Relaxed structures from a DFT study of SiH2 adsorbed on Ru(0001), with a quarter layer of O in hcp hollows (2×2)

They can include metastable forms and reference structures, such as a clean host or a free molecule. Learned potentials proposed many of the starting structures, and made any amorphous part.

A slab (H2O4Ru64Si), relaxed in r2SCAN+rVV10 with the first 32 atoms held:
71
Lattice="10.788 0 0 -5.394 9.3427 0 0 0 24" pbc="T T F"
Ru 0 1.557 5
Ru 2.697 1.557 5
Ru 5.394 1.557 5
Ru 8.091 1.557 5
Ru -1.349 3.893 5
Ru 1.349 3.893 5
Ru 4.045 3.893 5
Ru 6.743 3.893 5
Ru -2.697 6.229 5
Ru 0 6.229 5
Ru 2.697 6.229 5
Ru 5.394 6.229 5
Ru -4.045 8.564 5
Ru -1.349 8.564 5
Ru 1.349 8.564 5
Ru 4.045 8.564 5
Ru 1.349 0.779 7.126
Ru 4.045 0.779 7.126
Ru 6.743 0.779 7.126
Ru 9.44 0.779 7.126
Ru 0 3.114 7.126
Ru 2.697 3.114 7.126
Ru 5.394 3.114 7.126
Ru 8.091 3.114 7.126
Ru -1.349 5.45 7.126
Ru 1.349 5.45 7.126
Ru 4.045 5.45 7.126
Ru 6.743 5.45 7.126
Ru -2.697 7.786 7.126
Ru 0 7.786 7.126
Ru 2.697 7.786 7.126
Ru 5.394 7.786 7.126
Ru 0.009 1.548 9.248
Ru 2.716 1.538 9.25
Ru 5.399 1.548 9.223
Ru 1.338 3.908 9.245
Ru -2.691 6.222 9.196
Ru 2.706 6.227 9.209
Ru -4.008 8.555 9.248
Ru 4.026 8.567 9.241
Ru 8.089 1.536 9.262
Ru -1.33 3.897 9.255
Ru 4.062 3.902 9.288
Ru 6.726 3.895 9.273
Ru 0.007 6.2 9.272
Ru 5.406 6.206 9.279
Ru -1.375 8.575 9.257
Ru 1.377 8.566 9.28
Ru 3.986 0.742 11.347
Ru 1.359 0.825 11.308
Ru 9.386 0.781 11.289
Ru -0.016 3.15 11.286
Ru 2.667 3.104 11.267
Ru 8.13 3.088 11.271
Ru -0.018 7.781 11.268
Ru 6.821 0.722 11.359
Ru 5.389 3.196 11.367
Ru -1.268 5.397 11.352
Ru 1.265 5.404 11.355
Ru 4.129 5.398 11.374
Ru 6.68 5.389 11.367
Ru -2.683 7.83 11.424
Ru 5.37 7.807 11.35
Ru 2.689 7.867 11.36
O 5.403 1.546 12.488
O -2.664 6.118 12.534
O 2.687 6.209 12.483
H 5.135 7.837 13.03
Si -4.053 8.522 13.284
O 1.241 0.794 13.361
H -3.838 7.854 14.59

A slab (H2O4Ru64Si), relaxed in r2SCAN+rVV10 with the first 32 atoms held:
71
Lattice="10.788 0 0 -5.394 9.3427 0 0 0 24" pbc="T T F"
Ru 0 1.557 5
Ru 2.697 1.557 5
Ru 5.394 1.557 5
Ru 8.091 1.557 5
Ru -1.349 3.893 5
Ru 1.349 3.893 5
Ru 4.045 3.893 5
Ru 6.743 3.893 5
Ru -2.697 6.229 5
Ru 0 6.229 5
Ru 2.697 6.229 5
Ru 5.394 6.229 5
Ru -4.045 8.564 5
Ru -1.349 8.564 5
Ru 1.349 8.564 5
Ru 4.045 8.564 5
Ru 1.349 0.779 7.126
Ru 4.045 0.779 7.126
Ru 6.743 0.779 7.126
Ru 9.44 0.779 7.126
Ru 0 3.114 7.126
Ru 2.697 3.114 7.126
Ru 5.394 3.114 7.126
Ru 8.091 3.114 7.126
Ru -1.349 5.45 7.126
Ru 1.349 5.45 7.126
Ru 4.045 5.45 7.126
Ru 6.743 5.45 7.126
Ru -2.697 7.786 7.126
Ru 0 7.786 7.126
Ru 2.697 7.786 7.126
Ru 5.394 7.786 7.126
Ru 2.718 1.54 9.243
Ru 5.397 1.547 9.221
Ru 1.34 3.909 9.243
Ru -2.691 6.223 9.2
Ru 2.703 6.227 9.209
Ru 5.397 6.205 9.247
Ru 4.027 8.564 9.225
Ru 8.088 1.543 9.263
Ru 0.012 1.552 9.251
Ru -1.331 3.896 9.261
Ru 4.059 3.903 9.279
Ru 6.735 3.889 9.268
Ru 0.004 6.202 9.271
Ru -4.019 8.552 9.252
Ru -1.374 8.575 9.269
Ru 1.374 8.572 9.275
Ru 1.371 0.817 11.314
Ru 9.406 0.759 11.287
Ru 2.67 3.103 11.268
Ru 8.135 3.089 11.277
Ru -0.003 3.151 11.287
Ru 0.006 7.777 11.289
Ru 5.386 7.814 11.294
Ru 6.835 0.727 11.36
Ru 4.004 0.78 11.369
Ru 5.397 3.204 11.358
Ru -1.267 5.393 11.357
Ru 1.267 5.408 11.354
Ru 4.135 5.409 11.372
Ru 6.676 5.4 11.359
Ru 2.697 7.867 11.357
Ru -2.703 7.808 11.47
H -1.37 8.5 12.444
O 5.443 1.593 12.496
O -2.684 6.076 12.55
O 2.693 6.216 12.481
Si -4.303 8.478 13.275
O 1.22 0.752 13.364
H -4.174 7.812 14.601

A slab (H2O4Ru64Si), relaxed in rev-vdW-DF2 with the first 32 atoms held:
71
Lattice="10.8452 0 0 -5.4226 9.3922 0 0 0 24.1272" pbc="T T F"
Ru 0 1.565 5.027
Ru 2.711 1.565 5.027
Ru 5.423 1.565 5.027
Ru 8.134 1.565 5.027
Ru -1.356 3.914 5.027
Ru 1.356 3.914 5.027
Ru 4.066 3.914 5.027
Ru 6.779 3.914 5.027
Ru -2.711 6.262 5.027
Ru 0 6.262 5.027
Ru 2.711 6.262 5.027
Ru 5.423 6.262 5.027
Ru -4.066 8.609 5.027
Ru -1.356 8.609 5.027
Ru 1.356 8.609 5.027
Ru 4.066 8.609 5.027
Ru 1.356 0.783 7.164
Ru 4.066 0.783 7.164
Ru 6.779 0.783 7.164
Ru 9.49 0.783 7.164
Ru 0 3.131 7.164
Ru 2.711 3.131 7.164
Ru 5.423 3.131 7.164
Ru 8.134 3.131 7.164
Ru -1.356 5.479 7.164
Ru 1.356 5.479 7.164
Ru 4.066 5.479 7.164
Ru 6.779 5.479 7.164
Ru -2.711 7.827 7.164
Ru 0 7.827 7.164
Ru 2.711 7.827 7.164
Ru 5.423 7.827 7.164
Ru 2.713 1.539 9.316
Ru 8.136 1.538 9.322
Ru 0.007 1.568 9.267
Ru 5.428 1.566 9.266
Ru -1.332 3.919 9.319
Ru 1.333 3.921 9.293
Ru 4.094 3.918 9.294
Ru 6.749 3.929 9.322
Ru -2.701 6.249 9.273
Ru -0.014 6.247 9.295
Ru 2.715 6.251 9.299
Ru 5.442 6.252 9.262
Ru -4.051 8.621 9.328
Ru -1.366 8.62 9.331
Ru 1.368 8.616 9.304
Ru 4.055 8.616 9.307
Ru 8.126 3.128 11.331
Ru 0.029 7.818 11.332
Ru 5.377 7.79 11.329
Ru 1.429 0.727 11.43
Ru 3.992 0.731 11.429
Ru 6.864 0.728 11.42
Ru 9.411 0.734 11.418
Ru 2.717 3.14 11.381
Ru -0.022 3.194 11.41
Ru 5.438 3.204 11.427
Ru -1.295 5.423 11.409
Ru 6.698 5.431 11.416
Ru 1.312 5.486 11.384
Ru 4.124 5.468 11.396
Ru -2.715 7.911 11.423
Ru 2.72 7.86 11.359
O -2.714 6.26 12.548
O -0.009 1.544 12.556
O 5.44 1.547 12.557
H 2.62 2.993 13.09
Si 2.939 4.704 13.349
O 1.476 5.444 13.429
H 3.552 4.499 14.696

A slab (H2O4Ru64Si), relaxed in vdW-DF2 with the first 32 atoms held:
71
Lattice="11.1785 0 0 -5.5893 9.6809 0 0 0 24.8688" pbc="T T F"
Ru 0 1.613 5.181
Ru 2.795 1.613 5.181
Ru 5.589 1.613 5.181
Ru 8.384 1.613 5.181
Ru -1.398 4.034 5.181
Ru 1.398 4.034 5.181
Ru 4.191 4.034 5.181
Ru 6.987 4.034 5.181
Ru -2.795 6.455 5.181
Ru 0 6.455 5.181
Ru 2.795 6.455 5.181
Ru 5.589 6.455 5.181
Ru -4.191 8.874 5.181
Ru -1.398 8.874 5.181
Ru 1.398 8.874 5.181
Ru 4.191 8.874 5.181
Ru 1.398 0.807 7.384
Ru 4.191 0.807 7.384
Ru 6.987 0.807 7.384
Ru 9.782 0.807 7.384
Ru 0 3.227 7.384
Ru 2.795 3.227 7.384
Ru 5.589 3.227 7.384
Ru 8.384 3.227 7.384
Ru -1.398 5.647 7.384
Ru 1.398 5.647 7.384
Ru 4.191 5.647 7.384
Ru 6.987 5.647 7.384
Ru -2.795 8.068 7.384
Ru 0 8.068 7.384
Ru 2.795 8.068 7.384
Ru 5.589 8.068 7.384
Ru 0.007 1.616 9.543
Ru 5.595 1.612 9.54
Ru -2.785 6.44 9.548
Ru 5.609 6.442 9.541
Ru 2.795 1.585 9.613
Ru 8.386 1.579 9.612
Ru -1.368 4.042 9.608
Ru 1.372 4.043 9.581
Ru 4.22 4.042 9.585
Ru 6.951 4.056 9.611
Ru -0.016 6.438 9.579
Ru 2.798 6.439 9.59
Ru -4.173 8.888 9.619
Ru -1.411 8.889 9.621
Ru 1.41 8.884 9.589
Ru 4.179 8.883 9.592
Ru 2.804 3.242 11.73
Ru 8.375 3.224 11.67
Ru 1.341 5.653 11.738
Ru 5.533 8.022 11.669
Ru 0.032 8.058 11.672
Ru 2.805 8.11 11.701
Ru 1.483 0.74 11.787
Ru 4.102 0.745 11.784
Ru 7.091 0.736 11.776
Ru 9.688 0.746 11.774
Ru -0.024 3.309 11.761
Ru 5.609 3.314 11.775
Ru -1.318 5.583 11.763
Ru 4.257 5.623 11.768
Ru 6.884 5.591 11.773
Ru -2.8 8.164 11.775
O -0.009 1.595 12.892
O 5.611 1.597 12.892
O -2.798 6.445 12.882
H 2.74 3.211 13.497
Si 3.053 4.864 13.773
O 1.594 5.616 13.831
H 3.685 4.699 15.105

A slab (H2O4Ru64Si), relaxed in RPBE with the first 32 atoms held:
71
Lattice="10.939 0 0 -5.4695 9.4735 0 0 0 24.336" pbc="T T F"
Ru 0 1.579 5.07
Ru 2.735 1.579 5.07
Ru 5.47 1.579 5.07
Ru 8.204 1.579 5.07
Ru -1.368 3.947 5.07
Ru 1.368 3.947 5.07
Ru 4.102 3.947 5.07
Ru 6.837 3.947 5.07
Ru -2.735 6.316 5.07
Ru 0 6.316 5.07
Ru 2.735 6.316 5.07
Ru 5.469 6.316 5.07
Ru -4.102 8.684 5.07
Ru -1.368 8.684 5.07
Ru 1.368 8.684 5.07
Ru 4.102 8.684 5.07
Ru 1.368 0.79 7.226
Ru 4.102 0.79 7.226
Ru 6.837 0.79 7.226
Ru 9.572 0.79 7.226
Ru 0 3.158 7.226
Ru 2.735 3.158 7.226
Ru 5.469 3.158 7.226
Ru 8.204 3.158 7.226
Ru -1.368 5.526 7.226
Ru 1.368 5.526 7.226
Ru 4.102 5.526 7.226
Ru 6.837 5.526 7.226
Ru -2.735 7.895 7.226
Ru 0 7.895 7.226
Ru 2.735 7.895 7.226
Ru 5.47 7.895 7.226
Ru 0.007 1.582 9.343
Ru 5.475 1.579 9.341
Ru -2.724 6.303 9.349
Ru 5.489 6.303 9.342
Ru 8.206 1.548 9.404
Ru 2.736 1.552 9.401
Ru -1.341 3.953 9.401
Ru 1.343 3.956 9.375
Ru 4.131 3.953 9.376
Ru 6.805 3.964 9.405
Ru -0.013 6.298 9.377
Ru 2.738 6.304 9.381
Ru -4.085 8.696 9.411
Ru -1.379 8.696 9.414
Ru 1.381 8.692 9.385
Ru 4.088 8.692 9.389
Ru 8.196 3.155 11.422
Ru 0.03 7.885 11.423
Ru 5.421 7.856 11.42
Ru 1.44 0.733 11.529
Ru 4.024 0.736 11.527
Ru 6.924 0.734 11.515
Ru 9.49 0.739 11.514
Ru -0.024 3.22 11.506
Ru 2.741 3.172 11.482
Ru 5.486 3.231 11.524
Ru -1.309 5.47 11.504
Ru 1.319 5.53 11.49
Ru 4.162 5.51 11.496
Ru 6.755 5.477 11.512
Ru 2.744 7.933 11.452
Ru -2.739 7.981 11.52
O -0.014 1.554 12.662
O 5.491 1.558 12.663
O -2.739 6.314 12.655
H 2.648 3.036 13.195
Si 2.952 4.749 13.454
O 1.485 5.495 13.566
H 3.583 4.544 14.797
